Relaxed structures from a DFT study of these cases:
- tetrakis(dimethylamido)zirconium adsorbed on a full inhibitor layer of butanethiol (bound by BuSH → C4H9S* + ½ H2; 6.1 per nm²) on bare Cu(111)
- the reaction [C4H9S]* + Zr(NMe2)4 → NMe2* + [C4H9S]Zr(NMe2)3* (Zr(NMe2)4 = tetrakis(dimethylamido)zirconium) at a full inhibitor layer of butanethiol (bound by BuSH → C4H9S* + ½ H2; 6.1 per nm²) on bare Cu(111)
- the reaction Zr(NMe2)4 → C8H23N4Zr* + H* (by C-H scission; Zr(NMe2)4 = tetrakis(dimethylamido)zirconium) at a full inhibitor layer of butanethiol (bound by BuSH → C4H9S* + ½ H2; 6.1 per nm²) on bare Cu(111)
- tetrakis(dimethylamido)zirconium adsorbed on a full inhibitor layer of butanethiol (bound by BuSH → C4H9S* + ½ H2; 6.1 per nm²), less one molecule per cell, on bare Cu(111)
- the reaction Zr(NMe2)4 → C8H23N4Zr* + H* (by C-H scission; Zr(NMe2)4 = tetrakis(dimethylamido)zirconium) at a full inhibitor layer of butanethiol (bound by BuSH → C4H9S* + ½ H2; 6.1 per nm²), less one molecule per cell, on bare Cu(111)
- the reaction [C4H9S]* + Zr(NMe2)4 → NMe2* + [C4H9S]Zr(NMe2)3 (Zr(NMe2)4 = tetrakis(dimethylamido)zirconium) at a full inhibitor layer of butanethiol (bound by BuSH → C4H9S* + ½ H2; 6.1 per nm²), less one molecule per cell, on bare Cu(111)
- the reaction Zr(NMe2)4 → Zr(NMe2)3* + NMe2* (Zr(NMe2)4 = tetrakis(dimethylamido)zirconium) at a full inhibitor layer of butanethiol (bound by BuSH → C4H9S* + ½ H2; 6.1 per nm²), less one molecule per cell, on bare Cu(111)

They can include metastable forms and reference structures, such as a clean host or a free molecule. Learned potentials proposed many of the starting structures, and made any amorphous part.

A slab (C44Cu108H105N4S9Zr), relaxed in r2SCAN+rVV10 with the first 54 atoms held:
271
Lattice="13.0813 0 0 -6.5407 11.3288 0 0 0 35" pbc="T T F"
Cu 2.907 0 6
Cu 7.267 0 6
Cu 11.628 0 6
Cu 0.727 1.259 6
Cu 5.087 1.259 6
Cu 9.448 1.259 6
Cu -1.454 2.518 6
Cu 2.907 2.518 6
Cu 7.267 2.518 6
Cu 0.727 3.776 6
Cu 5.087 3.776 6
Cu 9.448 3.776 6
Cu -1.454 5.035 6
Cu 2.907 5.035 6
Cu 7.267 5.035 6
Cu -3.634 6.294 6
Cu 0.727 6.294 6
Cu 5.087 6.294 6
Cu -1.454 7.553 6
Cu 2.907 7.553 6
Cu 7.267 7.553 6
Cu -3.634 8.811 6
Cu 0.727 8.811 6
Cu 5.087 8.811 6
Cu -5.814 10.07 6
Cu -1.453 10.07 6
Cu 2.907 10.07 6
Cu 1.454 0 8.055
Cu 5.814 0 8.055
Cu 10.174 0 8.055
Cu -0.727 1.259 8.055
Cu 3.634 1.259 8.055
Cu 7.994 1.259 8.055
Cu 1.454 2.518 8.055
Cu 5.814 2.518 8.055
Cu 10.174 2.518 8.055
Cu -0.727 3.776 8.055
Cu 3.634 3.776 8.055
Cu 7.994 3.776 8.055
Cu -2.907 5.035 8.055
Cu 1.454 5.035 8.055
Cu 5.814 5.035 8.055
Cu -0.727 6.294 8.055
Cu 3.634 6.294 8.055
Cu 7.994 6.294 8.055
Cu -2.907 7.553 8.055
Cu 1.454 7.553 8.055
Cu 5.814 7.553 8.055
Cu -5.087 8.811 8.055
Cu -0.727 8.811 8.055
Cu 3.634 8.811 8.055
Cu -2.907 10.07 8.055
Cu 1.454 10.07 8.055
Cu 5.814 10.07 8.055
Cu 6.525 1.246 10.136
Cu 10.896 1.249 10.134
Cu 2.17 1.252 10.129
Cu 0.004 2.517 10.089
Cu 4.35 2.53 10.115
Cu 8.716 2.522 10.098
Cu 2.147 3.75 10.119
Cu 6.519 3.746 10.106
Cu 10.897 3.746 10.081
Cu -0.019 4.991 10.108
Cu 4.353 5.021 10.103
Cu 8.721 5.026 10.102
Cu -2.182 6.298 10.084
Cu 2.18 6.29 10.084
Cu 6.516 6.304 10.106
Cu -0.006 7.536 10.073
Cu 4.356 7.523 10.114
Cu 8.723 7.525 10.105
Cu -2.189 8.803 10.136
Cu 2.172 8.801 10.136
Cu 6.535 8.807 10.132
Cu -4.356 10.065 10.092
Cu 0.007 10.06 10.103
Cu 4.367 10.071 10.096
Cu -6.536 11.318 10.102
Cu -2.173 11.314 10.096
Cu 2.183 11.32 10.091
Cu 0.739 1.293 12.126
Cu 9.463 1.269 12.139
Cu -1.416 2.591 12.106
Cu 2.875 2.606 12.139
Cu -1.451 5.033 12.07
Cu 2.856 5.018 12.066
Cu 7.289 5.026 12.059
Cu 0.726 6.224 12.051
Cu -1.425 7.479 12.139
Cu -3.616 8.793 12.148
Cu 5.093 8.774 12.134
Cu -5.806 10.115 12.14
Cu 2.907 10.119 12.125
Cu -3.624 11.278 12.13
Cu 0.732 11.268 12.139
Cu 5.092 1.281 12.152
Cu 7.269 2.584 12.157
Cu 5.084 3.787 12.221
Cu 9.475 3.758 12.165
Cu -3.613 6.303 12.181
Cu 5.091 6.269 12.224
Cu 2.864 7.436 12.181
Cu 7.271 7.474 12.155
Cu 0.721 8.762 12.163
Cu -1.44 10.117 12.151
Cu 5.097 11.268 12.16
S -0.747 1.316 13.867
S 3.514 1.297 13.873
S 7.958 1.275 13.891
S -0.84 8.801 13.923
S 3.557 8.792 13.854
S 7.953 8.794 13.894
S -2.863 5.017 13.999
S 5.088 5.028 14.153
H -0.691 4.143 14.649
H 7.309 4.167 14.581
H -0.707 5.921 14.639
H 7.284 5.936 14.597
C -1.26 5.029 14.948
C 6.757 5.041 14.942
H 1.024 0.45 15.247
H 5.383 0.638 15.234
H 5.435 9.402 15.221
H 0.999 9.657 15.23
H 9.789 0.602 15.297
H 5.101 2.393 15.289
H 9.575 2.362 15.29
H -3.513 7.746 15.327
H 5.099 7.657 15.279
H 0.903 7.894 15.322
C 4.649 8.652 15.333
H -3.317 9.507 15.307
C 0.333 1.286 15.372
C 4.621 1.412 15.351
C 9.052 1.405 15.377
H 0.916 2.21 15.355
C -4.048 8.699 15.395
C 0.316 8.815 15.372
C -1.514 5.043 16.444
C 6.704 5.028 16.459
H 12.009 0.218 16.585
H 3.302 0.275 16.603
C -0.506 1.157 16.628
C 3.819 1.243 16.626
C 8.229 1.303 16.648
H 8.685 4.227 16.602
H 8.621 5.962 16.61
H 3.028 8.117 16.633
C 3.84 8.851 16.597
H 3.363 9.84 16.57
H -1.056 9.861 16.644
H 7.693 0.346 16.655
H 3.039 2.011 16.671
H 11.832 1.961 16.66
H 7.46 2.084 16.655
H -2.083 4.152 16.734
H -2.141 5.905 16.7
H 7.431 8.031 16.666
H -1.212 8.116 16.713
C -4.88 8.811 16.658
C -0.477 8.928 16.661
H -5.416 9.768 16.652
H 6.182 4.129 16.81
H 6.126 5.885 16.827
H 0.352 5.992 16.919
H 0.415 4.246 16.984
C 8.125 5.073 17.013
C -0.214 5.108 17.237
H 3.923 5.217 17.552
H 1.135 0.438 17.822
H 5.517 0.618 17.796
H 9.904 0.681 17.843
H 5.573 9.381 17.754
H 1.189 9.657 17.816
C 0.338 1.185 17.899
C 4.686 1.326 17.879
C 9.092 1.413 17.902
H 5.139 2.322 17.939
H 9.575 2.398 17.924
H 5.077 7.706 17.941
C -4.031 8.709 17.923
C 4.697 8.731 17.85
C 0.406 8.897 17.906
H -3.221 9.444 17.875
H 0.844 2.154 17.979
H -3.543 7.727 17.952
H 0.93 7.936 17.956
H 2.429 6.003 18.075
H 2.674 4.273 18.374
C 3.178 5.261 18.362
C 8.222 5.071 18.53
C -0.461 5.158 18.738
H 9.262 5.157 18.856
H 7.818 4.149 18.954
H 7.663 5.904 18.965
H -1.09 6.014 18.998
H 3.463 0.04 19.13
C 3.892 1.046 19.149
H -0.98 4.256 19.076
H 5.568 4.612 19.125
C 3.934 9.087 19.113
H 3.552 10.112 19.08
H 5.536 11.293 19.083
H 7.87 0.193 19.219
C -0.489 0.924 19.15
C 8.303 1.197 19.187
C -4.841 8.918 19.198
C -0.381 9.116 19.191
H -5.288 9.915 19.221
H -0.863 10.097 19.194
H 11.83 1.697 19.291
H 3.068 1.755 19.255
H 7.479 1.91 19.272
H 0.469 5.246 19.307
H 7.424 8.195 19.272
H -1.169 8.366 19.301
H 3.076 8.422 19.254
N 3.792 5.606 19.624
C 4.843 4.675 19.948
H 0.135 0.902 20.045
H 4.519 1.126 20.041
H 4.573 8.987 19.991
H 8.94 1.312 20.068
H 4.485 3.642 20.122
H -4.215 8.812 20.087
H 0.263 9.05 20.07
H 0.954 3.127 20.351
H 5.383 4.99 20.844
Cu 2.865 6.507 20.879
H 2.521 3.536 21.037
C 1.562 3.043 21.26
H 1.766 1.977 21.438
H -1.068 3.218 21.858
H 3.728 9.641 21.894
H 5.985 10.837 22.062
H 5.525 3.2 22.416
N 0.917 3.668 22.403
S 1.691 7.493 22.351
H 4.548 8.173 22.376
H 6.751 9.351 22.627
C -0.376 3.106 22.705
H 4 2.379 22.786
C 4 9.041 22.767
H -0.306 2.032 22.929
C 6.204 10.241 22.953
H 5.783 5.615 23.132
C 4.722 3.108 23.16
Zr 2.169 5.052 23.189
N 4.08 4.377 23.414
C 2.732 8.561 23.448
H -0.814 3.605 23.572
H -6.214 10.825 23.593
H 2.095 9.402 23.729
C 4.919 9.849 23.676
C 5.009 5.387 23.88
H 4.395 10.745 24.027
H 5.168 2.7 24.078
H 4.485 6.328 24.097
H -0.3 6.042 24.33
H 2.95 7.998 24.36
H 5.161 9.263 24.571
H 5.516 5.079 24.806
N 1.564 5.448 25.106
C 0.231 5.984 25.286
H 0.255 7.003 25.702
H -0.369 5.361 25.964
H 3.277 4.936 26.194
C 2.284 5.358 26.355
H 2.401 6.346 26.828
H 1.758 4.717 27.076

A slab (C34Cu108H78NS8), relaxed in r2SCAN+rVV10 with the first 54 atoms held:
229
Lattice="13.0813 0 0 -6.5407 11.3288 0 0 0 35" pbc="T T F"
Cu 2.907 0 6
Cu 7.267 0 6
Cu 11.628 0 6
Cu 0.727 1.259 6
Cu 5.087 1.259 6
Cu 9.448 1.259 6
Cu -1.454 2.518 6
Cu 2.907 2.518 6
Cu 7.267 2.518 6
Cu 0.727 3.776 6
Cu 5.087 3.776 6
Cu 9.448 3.776 6
Cu -1.454 5.035 6
Cu 2.907 5.035 6
Cu 7.267 5.035 6
Cu -3.634 6.294 6
Cu 0.727 6.294 6
Cu 5.087 6.294 6
Cu -1.454 7.553 6
Cu 2.907 7.553 6
Cu 7.267 7.553 6
Cu -3.634 8.811 6
Cu 0.727 8.811 6
Cu 5.087 8.811 6
Cu -5.814 10.07 6
Cu -1.453 10.07 6
Cu 2.907 10.07 6
Cu 1.454 0 8.055
Cu 5.814 0 8.055
Cu 10.174 0 8.055
Cu -0.727 1.259 8.055
Cu 3.634 1.259 8.055
Cu 7.994 1.259 8.055
Cu 1.454 2.518 8.055
Cu 5.814 2.518 8.055
Cu 10.174 2.518 8.055
Cu -0.727 3.776 8.055
Cu 3.634 3.776 8.055
Cu 7.994 3.776 8.055
Cu -2.907 5.035 8.055
Cu 1.454 5.035 8.055
Cu 5.814 5.035 8.055
Cu -0.727 6.294 8.055
Cu 3.634 6.294 8.055
Cu 7.994 6.294 8.055
Cu -2.907 7.553 8.055
Cu 1.454 7.553 8.055
Cu 5.814 7.553 8.055
Cu -5.087 8.811 8.055
Cu -0.727 8.811 8.055
Cu 3.634 8.811 8.055
Cu -2.907 10.07 8.055
Cu 1.454 10.07 8.055
Cu 5.814 10.07 8.055
Cu 6.527 1.246 10.133
Cu 2.171 1.253 10.128
Cu 10.892 1.251 10.138
Cu 0.002 2.519 10.09
Cu 4.352 2.53 10.11
Cu 8.717 2.526 10.103
Cu 2.148 3.748 10.122
Cu 6.522 3.746 10.108
Cu 10.895 3.748 10.09
Cu -0.018 4.992 10.109
Cu 4.352 5.022 10.098
Cu 8.717 5.027 10.102
Cu -2.185 6.3 10.094
Cu 2.179 6.291 10.088
Cu 6.521 6.306 10.106
Cu -0.007 7.537 10.072
Cu 4.358 7.526 10.111
Cu 8.722 7.522 10.11
Cu -2.191 8.802 10.137
Cu 2.176 8.802 10.133
Cu 6.533 8.808 10.132
Cu -4.357 10.065 10.091
Cu 0.007 10.06 10.098
Cu 4.369 10.075 10.096
Cu -6.538 11.323 10.099
Cu -2.174 11.315 10.091
Cu 2.185 11.32 10.091
Cu 0.747 1.301 12.122
Cu 5.095 1.278 12.144
Cu 9.452 1.272 12.146
Cu -1.421 2.588 12.114
Cu 2.885 2.6 12.142
Cu -1.449 5.032 12.075
Cu 2.858 5.019 12.068
Cu 7.278 5.027 12.069
Cu 0.724 6.224 12.057
Cu -3.623 8.792 12.147
Cu 5.083 8.782 12.136
Cu -5.809 10.122 12.13
Cu -1.443 10.115 12.137
Cu 2.915 10.121 12.128
Cu -3.623 11.274 12.133
Cu 0.735 11.26 12.134
Cu 7.271 2.583 12.162
Cu 5.088 3.782 12.206
Cu 9.477 3.763 12.18
Cu -3.614 6.298 12.194
Cu 5.096 6.28 12.204
Cu 2.871 7.443 12.182
Cu -1.43 7.48 12.15
Cu 7.268 7.477 12.163
Cu 0.73 8.761 12.153
Cu 5.096 11.279 12.163
S -0.719 1.312 13.873
S 3.537 1.266 13.876
S 7.908 1.25 13.899
S -0.807 8.8 13.91
S 3.544 8.821 13.879
S 7.928 8.799 13.894
S 4.981 5.04 14.104
S 9.93 5.018 14.051
H -0.942 4.158 14.594
H -0.993 5.935 14.662
H 7.146 4.178 14.785
C -1.525 5.019 14.939
H 7.101 5.946 14.858
C 6.542 5.036 15.095
H 1.032 0.384 15.235
H 5.378 0.463 15.193
H 9.809 0.559 15.212
H 5.423 9.577 15.183
C 4.665 1.278 15.343
C 9.058 1.341 15.347
H 5.206 2.226 15.296
H 9.554 2.315 15.283
H -3.528 7.671 15.251
H 0.904 7.773 15.268
H 5.227 7.814 15.253
C 4.699 8.769 15.318
H -3.285 9.429 15.271
H 1.031 9.537 15.276
C 0.368 1.24 15.374
H 0.978 2.146 15.359
C -4.032 8.637 15.356
C 0.333 8.701 15.366
C -1.743 4.956 16.439
H 3.298 0.195 16.594
H 7.77 0.204 16.632
H 12.025 0.21 16.603
C -0.458 1.129 16.641
C 3.881 1.125 16.631
C 8.276 1.177 16.637
C 6.206 4.958 16.572
H 7.471 7.961 16.642
C -4.831 8.732 16.64
C 3.919 8.899 16.611
H 3.362 9.844 16.611
H 3.157 1.942 16.72
H 7.481 1.93 16.682
H 11.908 1.957 16.69
H -2.314 4.054 16.693
H -1.188 7.935 16.678
H 3.171 8.099 16.663
C -0.465 8.758 16.654
H -5.354 9.696 16.67
H -1.055 9.683 16.67
H 5.62 4.052 16.762
H -2.361 5.805 16.755
H 5.546 5.793 16.845
H 0.186 4.111 16.876
H 0.152 5.856 16.907
H 8.094 4.13 17.191
C -0.42 4.967 17.196
H 8.025 5.871 17.278
H 2.938 5.077 17.427
C 7.439 4.965 17.468
H 5.543 0.326 17.747
H 1.171 0.343 17.816
H 9.976 0.562 17.805
H -3.438 7.621 17.848
H 5.348 7.862 17.835
C 4.822 8.822 17.838
H 1.184 9.484 17.821
H 5.598 9.593 17.787
C 0.418 1.135 17.891
C 4.785 1.109 17.861
C 9.158 1.287 17.878
H 0.98 2.074 17.924
H 5.337 2.054 17.913
H 9.636 2.274 17.897
H 0.972 7.744 17.897
C -3.957 8.587 17.881
C 0.424 8.695 17.891
H -3.172 9.35 17.861
H 2.168 3.74 18.296
H 3.929 3.894 18.296
C 2.992 4.476 18.338
C -0.605 4.94 18.706
C 7.066 4.877 18.942
H -1.089 4.012 19.023
H -1.245 5.766 19.03
H 2.974 8.576 19.068
C 4.049 8.977 19.144
H -3.056 11.269 19.149
H 12.219 0.001 19.23
H 7.916 0.079 19.188
C 4.012 0.899 19.157
C -0.368 0.975 19.184
C 8.383 1.068 19.17
H 6.522 3.952 19.154
H 0.351 5.035 19.227
H 6.404 5.7 19.229
H 7.569 7.913 19.233
C -4.752 8.697 19.175
C -0.352 8.84 19.192
H -5.263 9.662 19.242
H 3.268 1.685 19.3
H 11.939 1.74 19.273
H 7.584 1.805 19.276
H -1.131 8.079 19.267
H -0.836 9.818 19.258
H 3.786 10.016 19.362
N 2.889 5.286 19.525
Cu 3.306 7.019 19.455
H 7.946 4.906 19.588
H 4.676 0.907 20.024
H 9.03 1.152 20.046
H 4.6 8.611 20.024
H 0.284 1.056 20.056
H -4.107 8.601 20.051
H 0.303 8.726 20.06
H 2.135 3.73 20.722
C 2.953 4.474 20.712
H 3.895 3.9 20.793
H 2.855 5.082 21.613

A molecule (C10H27N3SZr), relaxed in r2SCAN+rVV10:
42
C10H27N3SZr
C -3.738 0.536 0.179
C -3.674 1.501 -0.999
C -2.269 2.044 -1.263
C -1.322 0.994 -1.826
S 0.394 1.619 -2.039
H -3.118 -0.349 0.021
H -3.384 1.023 1.092
H -4.758 0.193 0.358
H -4.344 2.344 -0.807
H -4.052 1.013 -1.904
H -2.309 2.88 -1.966
H -1.847 2.439 -0.334
H -1.67 0.64 -2.799
H -1.34 0.103 -1.172
Zr 0.976 0.011 -0.26
C 3.693 0.742 1.241
N 2.978 0.167 0.126
C 3.87 -0.449 -0.838
H 4.395 1.522 0.912
H 2.996 1.192 1.951
H 4.281 -0.016 1.78
H 3.304 -0.887 -1.667
H 4.469 -1.253 -0.385
H 4.567 0.282 -1.269
C 0.066 1.854 1.941
N 0.043 0.475 1.499
C -0.637 -0.391 2.436
H -0.95 2.258 2.07
H 0.577 2.489 1.209
H 0.587 1.964 2.903
H -0.638 -1.421 2.074
H -0.152 -0.377 3.423
H -1.683 -0.086 2.584
C -0.114 -2.515 -1.907
N 0.558 -1.932 -0.769
C 1.159 -2.937 0.087
H -0.517 -1.737 -2.557
H 0.57 -3.131 -2.509
H -0.946 -3.165 -1.597
H 1.696 -2.468 0.919
H 0.402 -3.607 0.521
H 1.88 -3.564 -0.459

A slab (C40Cu108H96N4S8Zr), relaxed in r2SCAN+rVV10 with the first 54 atoms held:
257
Lattice="13.0813 0 0 -6.5407 11.3288 0 0 0 32.5" pbc="T T F"
Cu 2.907 0 6
Cu 7.267 0 6
Cu 11.628 0 6
Cu 0.727 1.259 6
Cu 5.087 1.259 6
Cu 9.448 1.259 6
Cu -1.454 2.518 6
Cu 2.907 2.518 6
Cu 7.267 2.518 6
Cu 0.727 3.776 6
Cu 5.087 3.776 6
Cu 9.448 3.776 6
Cu -1.454 5.035 6
Cu 2.907 5.035 6
Cu 7.267 5.035 6
Cu -3.634 6.294 6
Cu 0.727 6.294 6
Cu 5.087 6.294 6
Cu -1.454 7.553 6
Cu 2.907 7.553 6
Cu 7.267 7.553 6
Cu -3.634 8.811 6
Cu 0.727 8.811 6
Cu 5.087 8.811 6
Cu -5.814 10.07 6
Cu -1.453 10.07 6
Cu 2.907 10.07 6
Cu 1.454 0 8.056
Cu 5.814 0 8.056
Cu 10.174 0 8.056
Cu -0.727 1.259 8.056
Cu 3.634 1.259 8.056
Cu 7.994 1.259 8.056
Cu 1.454 2.518 8.056
Cu 5.814 2.518 8.056
Cu 10.174 2.518 8.056
Cu -0.727 3.776 8.056
Cu 3.634 3.776 8.056
Cu 7.994 3.776 8.056
Cu -2.907 5.035 8.056
Cu 1.454 5.035 8.056
Cu 5.814 5.035 8.056
Cu -0.727 6.294 8.056
Cu 3.634 6.294 8.056
Cu 7.994 6.294 8.056
Cu -2.907 7.553 8.056
Cu 1.454 7.553 8.056
Cu 5.814 7.553 8.056
Cu -5.087 8.811 8.056
Cu -0.727 8.811 8.056
Cu 3.634 8.811 8.056
Cu -2.907 10.07 8.056
Cu 1.454 10.07 8.056
Cu 5.814 10.07 8.056
Cu 2.173 1.249 10.14
Cu 6.529 1.246 10.134
Cu 10.884 1.246 10.135
Cu -0.008 2.504 10.07
Cu 4.359 2.526 10.122
Cu 8.717 2.523 10.104
Cu 2.187 3.748 10.093
Cu 6.522 3.747 10.109
Cu 10.893 3.75 10.091
Cu -0.032 5.026 10.079
Cu 4.358 5.025 10.106
Cu 8.723 5.028 10.103
Cu -2.191 6.307 10.095
Cu 2.185 6.299 10.09
Cu 6.52 6.304 10.108
Cu -0.009 7.546 10.078
Cu 4.359 7.521 10.118
Cu 8.718 7.53 10.108
Cu -2.193 8.807 10.142
Cu 2.17 8.801 10.139
Cu 6.53 8.806 10.134
Cu -4.359 10.065 10.094
Cu 0.001 10.062 10.102
Cu 4.362 10.063 10.091
Cu -2.175 11.317 10.098
Cu 2.182 11.314 10.095
Cu 6.544 11.313 10.097
Cu 0.721 1.287 12.15
Cu -1.434 2.575 12.133
Cu 0.726 3.802 12.082
Cu -1.443 5.034 12.102
Cu 2.863 5.024 12.099
Cu 7.287 5.028 12.059
Cu 0.728 6.252 12.083
Cu 5.087 8.768 12.145
Cu -5.806 10.116 12.139
Cu 2.912 10.114 12.134
Cu -3.631 11.271 12.135
Cu 0.736 11.262 12.135
Cu 5.093 11.254 12.136
Cu 5.095 1.283 12.152
Cu 9.45 1.268 12.153
Cu 2.873 2.597 12.196
Cu 7.271 2.584 12.161
Cu 5.087 3.787 12.224
Cu 9.473 3.757 12.174
Cu -3.607 6.304 12.188
Cu 5.089 6.267 12.221
Cu 2.877 7.449 12.183
Cu -1.431 7.496 12.153
Cu 7.268 7.473 12.159
Cu -3.625 8.792 12.155
Cu 0.729 8.767 12.162
Cu -1.446 10.12 12.154
S 3.584 1.239 13.892
S 12.223 1.245 13.888
S 7.902 1.26 13.901
S -0.797 8.813 13.931
S 3.545 8.812 13.884
S 7.932 8.787 13.901
S 10.076 5.02 14.023
S 5.015 5.033 14.15
H 7.214 4.142 14.621
H 7.221 5.911 14.607
H -0.849 4.139 14.693
H -0.846 5.914 14.669
C -1.413 5.032 14.981
C 6.673 5.032 14.959
H 0.967 0.39 15.21
H 5.406 9.575 15.203
H 5.438 0.601 15.284
H 9.759 0.598 15.279
C 0.299 1.247 15.329
H 0.901 2.157 15.26
H 5.119 2.348 15.347
H 9.531 2.356 15.282
H -3.52 7.715 15.301
H 5.197 7.813 15.298
H 0.925 7.873 15.333
C 4.677 8.774 15.345
H -3.299 9.473 15.276
H 1.035 9.636 15.26
C 4.658 1.357 15.394
C 9.016 1.394 15.372
C -4.038 8.676 15.378
C 0.345 8.798 15.392
C 6.599 5.045 16.476
C -1.665 5.055 16.476
H 3.362 0.176 16.632
H 11.973 0.267 16.614
C -0.506 1.183 16.611
H 11.862 2.015 16.636
H 8.549 4.187 16.639
H 8.542 5.923 16.638
C 3.884 8.936 16.627
H 3.325 9.881 16.591
H 7.695 0.315 16.672
C 3.838 1.164 16.656
C 8.214 1.282 16.654
H 3.026 1.897 16.677
H 7.43 2.048 16.669
H -2.257 5.939 16.741
H 7.453 8.034 16.674
H -1.186 8.098 16.73
H 3.136 8.138 16.695
C -4.848 8.802 16.655
C -0.445 8.904 16.683
H -5.371 9.766 16.654
H -1.016 9.842 16.68
H -2.263 4.184 16.768
H 6.049 4.165 16.833
H 6.036 5.922 16.818
H 0.246 5.922 16.937
H 0.227 4.175 16.964
C 8.015 5.053 17.042
C -0.353 5.059 17.249
H 3.685 4.138 17.519
H 1.119 0.429 17.808
H 9.911 0.696 17.841
H 0.945 2.164 17.845
H -3.163 9.412 17.849
H 1.233 9.612 17.832
H 5.555 9.672 17.772
H 5.533 0.609 17.864
C 0.374 1.231 17.852
C 4.68 1.294 17.923
C 9.087 1.415 17.898
H 9.554 2.407 17.908
H 2.572 5.459 17.871
H -3.515 7.701 17.939
H 5.293 7.951 17.915
C -3.986 8.691 17.909
C 0.448 8.853 17.921
C 4.77 8.913 17.867
H 5.109 2.303 17.973
H 0.968 7.888 17.951
H 2.089 3.788 18.207
C 2.928 4.482 18.239
C 8.11 5.053 18.559
C -0.562 5.086 18.757
H 9.154 5.05 18.885
H 7.63 4.169 18.988
H 5.437 5.087 19.046
H 7.631 5.934 18.992
C -0.417 1.134 19.146
H -1.131 4.214 19.09
H -1.12 5.977 19.058
H 3.484 0 19.196
H 7.892 0.189 19.235
H 12.177 0.161 19.248
C 3.884 1.018 19.193
C 8.304 1.201 19.186
H 11.883 1.898 19.186
C -4.778 8.924 19.189
C -0.322 9.064 19.218
C 3.986 9.143 19.152
H -5.208 9.929 19.21
H -0.797 10.048 19.241
H 3.515 10.13 19.154
H 3.037 1.704 19.284
H 7.462 1.895 19.253
H 0.387 5.088 19.298
H 4.351 6.471 19.287
H 7.475 8.215 19.275
H -1.111 8.316 19.335
H 3.188 8.404 19.266
N 3.449 4.572 19.576
C 4.596 5.461 19.641
H 0.237 1.284 20.005
H 4.628 9.078 20.033
H 4.505 1.136 20.084
H 8.931 1.349 20.069
H -4.149 8.813 20.076
H 0.337 8.992 20.087
H 4.962 5.572 20.676
H 1.802 6.669 20.697
H 6.156 3.321 20.769
Zr 3.113 4.055 21.527
H -0.56 2.592 21.678
H 1.082 0.676 21.79
H 6.356 1.898 21.8
C 6.11 2.972 21.803
C 1.923 6.908 21.758
H 2.5 7.845 21.823
N 1.544 2.748 21.896
H 0.058 4.234 21.907
H 2.781 1.059 22.088
C 0.199 3.191 22.203
H 0.922 7.117 22.168
C 1.758 1.374 22.306
N 4.801 3.219 22.36
H 6.905 3.484 22.367
N 2.574 5.822 22.457
H -0.018 3.117 23.28
H 1.584 1.239 23.386
C 4.687 2.754 23.726
H 4.904 1.678 23.811
C 2.784 6.134 23.852
H 3.405 7.034 23.98
H 3.668 2.904 24.103
H 5.371 3.284 24.405
H 3.29 5.313 24.365
H 1.834 6.32 24.377
